Relaxed structures from a DFT study of interstitial Co at the Lomer edge dislocation in Ge (Fd-3m)

They can include metastable forms and reference structures, such as a clean host or a free molecule. Learned potentials proposed many of the starting structures, and made any amorphous part.

The defect in the dipole's cell (CoGe560, net moment 1 μB), relaxed in r2SCAN:
561
Lattice="19.962 -20.1924 -2.0262 19.9653 20.1924 1.9898 0 0 16.0607" pbc="T T T"
Ge 20.044 -18.034 -0.017
Ge 22.149 -16.59 -0.02
Ge 18.167 -16.548 -0.018
Ge 20.491 -12.267 -0.019
Ge 24.5 -12.269 -0.023
Ge 16.591 -12.206 -0.015
Ge 12.657 -12.085 -0.013
Ge 10.642 -10.764 -0.008
Ge 14.663 -10.763 -0.014
Ge 18.563 -10.787 -0.017
Ge 22.5 -10.816 -0.023
Ge 26.568 -10.845 -0.025
Ge 8.64 -6.774 -0.006
Ge 12.637 -6.773 -0.011
Ge 16.518 -6.605 -0.015
Ge 20.399 -6.483 -0.021
Ge 24.433 -6.445 -0.025
Ge 28.574 -6.303 -0.027
Ge 32.661 -6.317 -0.029
Ge 10.639 -5.478 -0.008
Ge 6.775 -5.268 -0.006
Ge 14.505 -5.266 -0.011
Ge 18.357 -5.052 -0.018
Ge 22.34 -5.023 -0.021
Ge 26.407 -4.956 -0.026
Ge 34.816 -4.955 -0.031
Ge 30.629 -4.774 -0.027
Ge 9.39 -1.314 -0.008
Ge 11.882 -1.313 -0.007
Ge 29.897 -1.21 -0.022
Ge 5.631 -0.823 -0.002
Ge 15.64 -0.82 -0.015
Ge 1.6 -0.745 -0.001
Ge 19.674 -0.737 -0.018
Ge 37.487 -0.687 -0.035
Ge 23.737 -0.625 -0.022
Co 27.737 -0.515 -0.028
Ge 33.352 -0.535 -0.031
Ge 28.202 -1.912 1.933
Ge 25.117 2.22 1.944
Ge 19.679 -19.443 1.99
Ge 22.333 -15.156 1.988
Ge 18.356 -15.13 1.99
Ge 20.394 -13.696 1.988
Ge 24.422 -13.736 1.984
Ge 16.522 -13.574 1.995
Ge 10.64 -9.427 1.998
Ge 14.662 -9.422 1.993
Ge 18.564 -9.393 1.991
Ge 22.503 -9.363 1.985
Ge 26.572 -9.34 1.983
Ge 30.609 -9.335 1.981
Ge 8.626 -8.105 2.002
Ge 12.656 -8.103 1.997
Ge 16.59 -7.977 1.993
Ge 20.492 -7.912 1.987
Ge 24.503 -7.912 1.983
Ge 28.584 -7.823 1.981
Ge 10.638 -4.176 1.999
Ge 6.863 -3.906 2.002
Ge 14.413 -3.904 1.996
Ge 18.166 -3.634 1.988
Ge 22.157 -3.583 1.981
Ge 26.265 -3.475 1.964
Ge 34.954 -3.488 1.975
Ge 30.604 -3.255 2.02
Ge 8.865 -2.602 2
Ge 12.411 -2.602 2
Ge 5.186 -2.22 2.005
Ge 16.091 -2.217 1.993
Ge 20.046 -2.147 1.988
Ge 24.066 -2.084 1.964
Ge 37.148 -2.109 1.971
Ge 32.973 -1.983 1.981
Ge 8.27 1.97 2.002
Ge 13.007 1.97 1.996
Ge 4.102 2.112 2.006
Ge 17.175 2.113 1.992
Ge 21.196 2.163 1.986
Ge 36.061 2.222 1.97
Ge 28.824 2.616 2.005
Ge 32.386 2.615 1.99
Ge 10.637 3.24 1.999
Ge 6.298 3.496 2.002
Ge 14.978 3.494 1.997
Ge 19.093 3.601 1.995
Ge 23.074 3.654 1.996
Ge 26.808 3.901 1.987
Ge 34.389 3.915 1.982
Ge 30.606 4.18 1.983
Ge 8.619 7.829 2
Ge 12.668 7.826 1.998
Ge 16.749 7.918 1.995
Ge 20.756 7.922 1.992
Ge 24.658 7.98 1.985
Ge 28.591 8.105 1.982
Ge 10.644 9.337 1.999
Ge 14.682 9.341 1.996
Ge 18.747 9.371 1.995
Ge 22.687 9.399 1.988
Ge 26.586 9.426 1.986
Ge 24.729 13.582 1.986
Ge 16.824 13.741 1.995
Ge 20.854 13.7 1.991
Ge 22.893 15.134 1.989
Ge 18.915 15.16 1.992
Ge 20.045 -18.035 3.998
Ge 22.149 -16.59 3.994
Ge 18.169 -16.546 3.998
Ge 20.491 -12.267 3.996
Ge 24.5 -12.269 3.992
Ge 16.592 -12.204 4.002
Ge 12.658 -12.083 4.004
Ge 10.643 -10.763 4.007
Ge 14.665 -10.762 4.002
Ge 18.564 -10.786 4
Ge 22.5 -10.816 3.993
Ge 26.568 -10.845 3.99
Ge 8.64 -6.774 4.009
Ge 12.637 -6.773 4.004
Ge 16.518 -6.605 4
Ge 20.399 -6.482 3.993
Ge 24.434 -6.439 3.988
Ge 28.561 -6.31 3.994
Ge 32.671 -6.329 4
Ge 10.639 -5.477 4.007
Ge 6.775 -5.267 4.01
Ge 14.505 -5.265 4.004
Ge 18.357 -5.052 3.997
Ge 22.34 -5.021 3.989
Ge 34.816 -4.956 3.982
Ge 26.408 -4.941 3.981
Ge 30.629 -4.813 3.999
Ge 9.392 -1.313 4.007
Ge 11.884 -1.314 4.008
Ge 5.631 -0.823 4.013
Ge 15.645 -0.821 4
Ge 1.601 -0.746 4.014
Ge 19.683 -0.741 3.996
Ge 23.732 -0.684 3.986
Ge 37.489 -0.69 3.979
Ge 33.392 -0.556 3.979
Ge 27.818 -0.548 3.978
Ge 7.859 0.554 4.01
Ge 13.417 0.554 4.004
Ge 3.756 0.694 4.014
Ge 17.524 0.695 4
Ge 21.572 0.752 3.992
Ge 35.615 0.828 3.981
Ge 25.597 0.851 3.974
Ge 29.365 1.309 3.993
Ge 31.858 1.313 3.988
Ge 10.64 4.776 4.007
Ge 6.433 4.959 4.01
Ge 14.849 4.956 4.004
Ge 18.912 5.034 4.001
Ge 22.885 5.065 3.998
Ge 26.738 5.269 3.989
Ge 34.477 5.276 3.988
Ge 30.608 5.484 3.99
Ge 8.589 6.309 4.008
Ge 12.692 6.307 4.005
Ge 16.822 6.452 4.004
Ge 20.85 6.497 4.003
Ge 24.728 6.613 3.996
Ge 28.607 6.775 3.991
Ge 32.608 6.778 3.987
Ge 14.685 10.844 4.005
Ge 18.749 10.823 4.002
Ge 22.687 10.793 3.996
Ge 26.585 10.766 3.993
Ge 24.66 12.211 3.994
Ge 16.749 12.274 4.002
Ge 20.759 12.273 3.998
Ge 12.676 12.36 4.007
Ge 19.1 16.595 3.999
Ge 23.079 16.552 3.997
Ge 21.203 18.038 3.996
Ge 19.679 -19.443 6.005
Ge 22.333 -15.156 6.003
Ge 18.356 -15.129 6.005
Ge 20.394 -13.695 6.003
Ge 24.422 -13.737 5.999
Ge 16.52 -13.577 6.008
Ge 10.64 -9.427 6.014
Ge 14.662 -9.421 6.009
Ge 18.565 -9.39 6.006
Ge 22.503 -9.361 5.999
Ge 26.569 -9.344 6
Ge 30.608 -9.337 5.996
Ge 8.626 -8.104 6.017
Ge 12.656 -8.103 6.013
Ge 16.59 -7.976 6.009
Ge 20.493 -7.909 6.002
Ge 24.504 -7.911 5.997
Ge 28.579 -7.829 5.998
Ge 10.638 -4.176 6.015
Ge 6.863 -3.906 6.017
Ge 14.415 -3.904 6.011
Ge 18.169 -3.635 6.003
Ge 22.158 -3.59 5.998
Ge 26.272 -3.487 5.994
Ge 34.946 -3.494 5.991
Ge 30.611 -3.25 5.988
Ge 8.866 -2.601 6.015
Ge 12.412 -2.602 6.015
Ge 5.186 -2.22 6.02
Ge 16.094 -2.217 6.008
Ge 20.05 -2.149 6.004
Ge 24.075 -2.1 5.997
Ge 37.142 -2.109 5.987
Ge 28.24 -1.961 5.989
Ge 32.974 -1.969 5.99
Ge 8.27 1.97 6.018
Ge 13.009 1.969 6.011
Ge 4.102 2.112 6.021
Ge 17.18 2.111 6.007
Ge 21.205 2.155 6.001
Ge 25.153 2.223 5.996
Ge 36.062 2.224 5.989
Ge 28.838 2.605 5.994
Ge 32.383 2.603 5.994
Ge 10.638 3.239 6.014
Ge 6.299 3.496 6.017
Ge 14.981 3.493 6.012
Ge 19.099 3.598 6.008
Ge 23.082 3.646 6.006
Ge 26.834 3.908 5.997
Ge 34.385 3.91 5.993
Ge 30.611 4.179 5.996
Ge 8.618 7.828 6.016
Ge 12.668 7.826 6.013
Ge 16.749 7.917 6.012
Ge 20.756 7.922 6.008
Ge 24.659 7.983 6.002
Ge 28.591 8.106 5.998
Ge 10.644 9.335 6.014
Ge 14.682 9.341 6.013
Ge 18.747 9.372 6.01
Ge 22.686 9.4 6.005
Ge 26.587 9.427 6.002
Ge 24.729 13.583 6.001
Ge 16.825 13.742 6.01
Ge 20.855 13.701 6.006
Ge 22.893 15.135 6.004
Ge 18.916 15.16 6.006
Ge 20.045 -18.035 8.013
Ge 22.149 -16.59 8.01
Ge 18.168 -16.547 8.012
Ge 20.492 -12.266 8.011
Ge 24.498 -12.271 8.007
Ge 16.592 -12.204 8.014
Ge 12.657 -12.083 8.018
Ge 10.643 -10.763 8.022
Ge 14.664 -10.762 8.017
Ge 18.564 -10.785 8.013
Ge 22.501 -10.815 8.008
Ge 26.565 -10.85 8.005
Ge 8.64 -6.774 8.025
Ge 12.637 -6.772 8.02
Ge 16.518 -6.605 8.016
Ge 20.398 -6.483 8.01
Ge 24.431 -6.445 8.006
Ge 28.56 -6.307 8.004
Ge 32.66 -6.313 8.001
Ge 10.639 -5.477 8.023
Ge 6.775 -5.267 8.025
Ge 14.505 -5.265 8.02
Ge 18.357 -5.052 8.013
Ge 22.34 -5.024 8.009
Ge 34.814 -4.956 7.999
Ge 26.404 -4.95 8.005
Ge 30.61 -4.773 8.002
Ge 9.392 -1.313 8.023
Ge 11.885 -1.313 8.023
Ge 5.631 -0.823 8.028
Ge 15.647 -0.821 8.015
Ge 1.6 -0.746 8.029
Ge 19.684 -0.743 8.012
Ge 23.73 -0.689 8.008
Ge 37.488 -0.691 7.995
Ge 27.834 -0.553 8.005
Ge 33.385 -0.555 7.999
Ge 7.859 0.554 8.025
Ge 13.418 0.554 8.019
Ge 3.756 0.694 8.029
Ge 17.526 0.694 8.016
Ge 21.573 0.751 8.012
Ge 25.606 0.831 8.01
Ge 35.613 0.826 7.997
Ge 29.363 1.318 8.002
Ge 31.857 1.317 8.003
Ge 10.641 4.774 8.022
Ge 6.433 4.958 8.025
Ge 14.851 4.955 8.019
Ge 18.916 5.03 8.014
Ge 22.892 5.061 8.012
Ge 26.746 5.267 8.005
Ge 34.474 5.271 8.001
Ge 30.611 5.48 8.003
Ge 8.589 6.308 8.023
Ge 12.693 6.305 8.02
Ge 16.826 6.447 8.017
Ge 20.854 6.494 8.015
Ge 24.734 6.61 8.009
Ge 28.612 6.776 8.006
Ge 32.609 6.778 8.001
Ge 14.687 10.838 8.025
Ge 18.748 10.824 8.017
Ge 22.686 10.795 8.011
Ge 26.585 10.768 8.008
Ge 24.659 12.212 8.009
Ge 16.749 12.273 8.017
Ge 20.758 12.274 8.013
Ge 12.68 12.351 8.027
Ge 19.096 16.594 8.014
Ge 23.077 16.552 8.012
Ge 21.2 18.038 8.012
Ge 19.679 -19.443 10.021
Ge 22.332 -15.157 10.018
Ge 18.355 -15.129 10.021
Ge 20.394 -13.695 10.018
Ge 24.421 -13.738 10.015
Ge 16.522 -13.574 10.021
Ge 10.64 -9.427 10.029
Ge 14.662 -9.422 10.024
Ge 18.564 -9.392 10.022
Ge 22.503 -9.362 10.016
Ge 26.569 -9.344 10.011
Ge 30.607 -9.337 10.009
Ge 8.626 -8.105 10.033
Ge 12.656 -8.103 10.028
Ge 16.59 -7.977 10.024
Ge 20.492 -7.91 10.019
Ge 24.504 -7.911 10.016
Ge 28.579 -7.828 10.01
Ge 10.638 -4.176 10.03
Ge 6.863 -3.906 10.032
Ge 14.415 -3.904 10.027
Ge 18.169 -3.635 10.019
Ge 22.158 -3.59 10.018
Ge 26.273 -3.487 10.014
Ge 34.946 -3.494 10.008
Ge 30.611 -3.25 10.016
Ge 8.866 -2.601 10.03
Ge 12.412 -2.602 10.031
Ge 5.186 -2.22 10.036
Ge 16.094 -2.217 10.024
Ge 20.05 -2.149 10.022
Ge 24.075 -2.1 10.021
Ge 37.142 -2.108 10.004
Ge 28.24 -1.961 10.021
Ge 32.974 -1.969 10.009
Ge 8.27 1.97 10.033
Ge 13.009 1.969 10.026
Ge 4.102 2.112 10.037
Ge 17.18 2.111 10.023
Ge 21.205 2.156 10.021
Ge 25.154 2.222 10.022
Ge 36.062 2.223 10.005
Ge 28.838 2.604 10.009
Ge 32.383 2.603 10.011
Ge 10.638 3.239 10.029
Ge 6.299 3.495 10.032
Ge 14.981 3.493 10.027
Ge 19.099 3.598 10.024
Ge 23.083 3.646 10.021
Ge 26.835 3.908 10.015
Ge 34.385 3.91 10.008
Ge 30.611 4.179 10.011
Ge 8.618 7.826 10.03
Ge 12.668 7.823 10.028
Ge 16.753 7.911 10.025
Ge 20.756 7.923 10.02
Ge 24.659 7.982 10.015
Ge 28.591 8.106 10.013
Ge 10.643 9.333 10.029
Ge 14.688 9.33 10.025
Ge 18.748 9.371 10.023
Ge 22.687 9.4 10.017
Ge 26.587 9.427 10.016
Ge 24.729 13.583 10.017
Ge 16.824 13.74 10.025
Ge 20.854 13.701 10.022
Ge 22.892 15.134 10.019
Ge 18.914 15.16 10.022
Ge 20.044 -18.034 12.028
Ge 22.148 -16.591 12.025
Ge 18.167 -16.547 12.027
Ge 20.491 -12.268 12.026
Ge 24.5 -12.269 12.022
Ge 16.591 -12.206 12.031
Ge 12.656 -12.085 12.034
Ge 10.642 -10.764 12.037
Ge 14.663 -10.763 12.032
Ge 18.563 -10.787 12.029
Ge 22.499 -10.816 12.023
Ge 26.568 -10.845 12.021
Ge 8.64 -6.774 12.04
Ge 12.637 -6.772 12.035
Ge 16.518 -6.605 12.031
Ge 20.399 -6.482 12.026
Ge 24.435 -6.44 12.024
Ge 28.561 -6.31 12.014
Ge 32.673 -6.33 12.001
Ge 10.639 -5.477 12.038
Ge 6.775 -5.268 12.04
Ge 14.505 -5.265 12.035
Ge 18.357 -5.052 12.029
Ge 22.341 -5.022 12.029
Ge 34.817 -4.956 12.017
Ge 26.408 -4.941 12.029
Ge 30.631 -4.814 12.003
Ge 9.392 -1.313 12.038
Ge 11.884 -1.314 12.038
Ge 5.631 -0.823 12.043
Ge 15.645 -0.821 12.031
Ge 1.6 -0.746 12.045
Ge 19.683 -0.741 12.029
Ge 23.733 -0.684 12.03
Ge 37.489 -0.69 12.012
Ge 27.82 -0.551 12.035
Ge 33.391 -0.557 12.019
Ge 7.859 0.554 12.041
Ge 13.417 0.554 12.034
Ge 3.756 0.694 12.044
Ge 17.525 0.695 12.032
Ge 21.572 0.752 12.032
Ge 35.614 0.828 12.013
Ge 25.598 0.85 12.047
Ge 29.365 1.308 12.011
Ge 31.858 1.314 12.018
Ge 10.64 4.775 12.037
Ge 6.432 4.958 12.04
Ge 14.849 4.955 12.034
Ge 18.913 5.033 12.03
Ge 22.884 5.065 12.025
Ge 26.737 5.268 12.023
Ge 34.478 5.276 12.013
Ge 30.607 5.483 12.017
Ge 8.589 6.308 12.038
Ge 12.692 6.305 12.035
Ge 16.824 6.449 12.033
Ge 20.851 6.497 12.027
Ge 24.728 6.613 12.023
Ge 28.607 6.775 12.022
Ge 32.608 6.778 12.016
Ge 14.688 10.836 12.027
Ge 18.749 10.823 12.031
Ge 22.687 10.793 12.026
Ge 26.585 10.766 12.024
Ge 24.659 12.211 12.024
Ge 12.68 12.35 12.027
Ge 16.749 12.272 12.032
Ge 20.759 12.273 12.028
Ge 19.096 16.594 12.03
Ge 23.078 16.552 12.028
Ge 21.2 18.038 12.027
Ge 19.678 -19.443 14.036
Ge 22.333 -15.156 14.033
Ge 18.355 -15.13 14.036
Ge 20.393 -13.696 14.033
Ge 24.422 -13.736 14.03
Ge 16.519 -13.577 14.039
Ge 10.639 -9.427 14.044
Ge 14.662 -9.423 14.039
Ge 18.564 -9.392 14.036
Ge 22.503 -9.363 14.03
Ge 26.572 -9.34 14.028
Ge 30.609 -9.335 14.024
Ge 8.626 -8.105 14.048
Ge 12.656 -8.104 14.043
Ge 16.59 -7.977 14.039
Ge 20.492 -7.912 14.034
Ge 24.503 -7.913 14.029
Ge 28.584 -7.824 14.027
Ge 10.638 -4.176 14.045
Ge 6.863 -3.906 14.047
Ge 14.414 -3.904 14.042
Ge 18.167 -3.634 14.035
Ge 22.158 -3.583 14.035
Ge 26.268 -3.474 14.044
Ge 34.953 -3.488 14.024
Ge 30.604 -3.261 13.982
Ge 8.865 -2.602 14.045
Ge 12.411 -2.602 14.046
Ge 16.092 -2.217 14.04
Ge 20.047 -2.147 14.039
Ge 37.148 -2.11 14.02
Ge 32.972 -1.982 14.017
Ge 8.269 1.97 14.048
Ge 13.007 1.97 14.042
Ge 17.175 2.113 14.038
Ge 21.196 2.163 14.037
Ge 36.061 2.222 14.024
Ge 28.824 2.614 13.999
Ge 32.387 2.614 14.017
Ge 10.637 3.239 14.045
Ge 6.298 3.496 14.048
Ge 14.978 3.493 14.042
Ge 19.093 3.6 14.038
Ge 23.074 3.654 14.031
Ge 26.808 3.901 14.026
Ge 34.389 3.915 14.018
Ge 30.606 4.179 14.024
Ge 8.618 7.828 14.045
Ge 12.668 7.825 14.042
Ge 16.749 7.917 14.04
Ge 20.756 7.921 14.036
Ge 24.658 7.98 14.032
Ge 28.591 8.105 14.029
Ge 10.644 9.334 14.044
Ge 14.682 9.34 14.04
Ge 18.748 9.371 14.039
Ge 22.687 9.399 14.034
Ge 26.586 9.425 14.032
Ge 24.729 13.582 14.032
Ge 16.826 13.741 14.04
Ge 20.855 13.7 14.036
Ge 22.893 15.134 14.035
Ge 18.916 15.16 14.037
Ge 5.186 -2.22 14.051
Ge 24.067 -2.083 14.054
Ge 28.215 -1.921 14.076
Ge 4.101 2.112 14.052
Ge 25.117 2.22 14.073
Ge 13.414 0.554 16.049
Ge 17.518 0.695 16.046
Ge 21.561 0.754 16.043
Ge 25.681 0.822 16.041
Ge 35.602 0.821 16.027
Ge 29.264 1.338 16.033
Ge 31.821 1.362 16.034
Ge 14.849 4.956 16.049
Ge 18.912 5.034 16.045
Ge 22.884 5.063 16.042
Ge 26.743 5.262 16.036
Ge 34.474 5.271 16.031
Ge 30.606 5.478 16.033
Ge 16.822 6.451 16.048
Ge 20.852 6.496 16.045
Ge 24.732 6.607 16.039
Ge 28.608 6.774 16.037
Ge 32.606 6.775 16.031
Ge 14.684 10.844 16.048
Ge 18.749 10.823 16.047
Ge 22.686 10.793 16.041
Ge 26.584 10.766 16.038
Ge 24.659 12.211 16.04
Ge 16.75 12.273 16.048
Ge 20.759 12.273 16.043
Ge 12.676 12.36 16.048
Ge 19.1 16.594 16.045
Ge 23.079 16.552 16.043
Ge 21.203 18.038 16.042
Ge 7.859 0.554 16.056
Ge 3.756 0.694 16.059
Ge 10.64 4.776 16.052
Ge 6.433 4.959 16.055
Ge 8.589 6.309 16.053
Ge 12.691 6.307 16.051
